Relaxed crystal structures

BiFeO3 (P63/mmc), relaxed in r2SCAN+U:
{"group": "P6_3/mmc", "cell": {"a": 3.586, "c": 12.251}, "sites": [["Bi", "2a", 0, 0, 0], ["Fe", "2c", "1/3", "2/3", 0.25], ["O", "2b", 0, 0, 0.25], ["O", "4f", "1/3", "2/3", 0.0924]]}

LaFeO3 (R-3), relaxed in r2SCAN+U:
{"group": "R-3", "cell": {"a": 5.542, "c": 15.161}, "sites": [["La", "6c", 0, 0, 0.3739], ["Fe", "6c", 0, 0, 0.1538], ["O", "18f", 0.3177, 0.055, 0.2425]]}

BiFeO3 (P31c), relaxed in r2SCAN+U:
{"group": "P31c", "cell": {"a": 5.614, "c": 9.735}, "sites": [["Bi", "2a", 0, 0, 0.095], ["Bi", "2b", "1/3", "2/3", 0.3004], ["Fe", "2b", "1/3", "2/3", 0.6015], ["Fe", "2b", "1/3", "2/3", 0.8874], ["O", "6c", 0.2486, 0.3529, 0.7277], ["O", "6c", 0.4248, 0.9819, 0.4706]]}

LaFeO3 (P31c), relaxed in r2SCAN+U:
{"group": "P31c", "cell": {"a": 5.611, "c": 9.353}, "sites": [["La", "2a", 0, 0, 0.095], ["La", "2b", "1/3", "2/3", 0.3165], ["Fe", "2b", "1/3", "2/3", 0.6608], ["Fe", "2b", "1/3", "2/3", 0.9397], ["O", "6c", 0.2506, 0.3484, 0.793], ["O", "6c", 0.4227, 0.9971, 0.5448]]}

BiFeO3 (Pnma), relaxed in r2SCAN+U:
{"group": "Pnma", "cell": {"a": 12.205, "b": 3.54, "c": 6.242}, "sites": [["Bi", "4c", 0.0174, 0.25, 0.2474], ["Fe", "4c", 0.2492, 0.25, 0.5915], ["O", "4c", 0.2306, 0.25, 0.2553], ["O", "4c", 0.0939, 0.25, 0.6206], ["O", "4c", 0.4082, 0.25, 0.5482]]}

BiFeO3 (P213), relaxed in PBE+U:
{"group": "P2_13", "cell": {"a": 6.489}, "sites": [["Bi", "4a", 0.3734, 0.3734, 0.3734], ["Fe", "4a", 0.0982, 0.0982, 0.0982], ["O", "12b", 0.1798, 0.669, 0.5289]]}

BiFeO3 (R3c), relaxed in PBE+U:
{"group": "R3c", "cell": {"a": 5.636, "c": 14.126}, "sites": [["Bi", "6a", 0, 0, 0], ["Fe", "6a", 0, 0, 0.2205], ["O", "18b", 0.1032, 0.3508, 0.2848]]}

BiFeO3 (Pmc21), relaxed in r2SCAN+U:
{"group": "Pmc2_1", "cell": {"a": 3.695, "b": 5.891, "c": 6.104}, "sites": [["Bi", "2a", 0, 0.6678, 0.07], ["Fe", "2b", 0.5, 0.1897, -0.0065], ["O", "2b", 0.5, 0.9451, 0.1877], ["O", "2b", 0.5, 0.4694, 0.1791], ["O", "2a", 0, 0.2807, 0.926]]}

BiFeO3 (Pbam), relaxed in PBE+U:
{"group": "Pbam", "cell": {"a": 6.127, "b": 11.612, "c": 3.813}, "sites": [["Bi", "4g", 0.3351, 0.344, 0], ["Fe", "4h", 0.2674, 0.1015, 0.5], ["O", "2b", 0, 0, 0.5], ["O", "2d", 0, 0.5, 0.5], ["O", "4h", 0.4294, 0.2531, 0.5], ["O", "4g", 0.1979, 0.1474, 0]]}

BiFeO3 (Pbam), relaxed in r2SCAN+U:
{"group": "Pbam", "cell": {"a": 5.992, "b": 11.46, "c": 3.791}, "sites": [["Bi", "4g", 0.3291, 0.3456, 0], ["Fe", "4h", 0.2654, 0.1039, 0.5], ["O", "2b", 0, 0, 0.5], ["O", "2d", 0, 0.5, 0.5], ["O", "4h", 0.4301, 0.256, 0.5], ["O", "4g", 0.1973, 0.1482, 0]]}
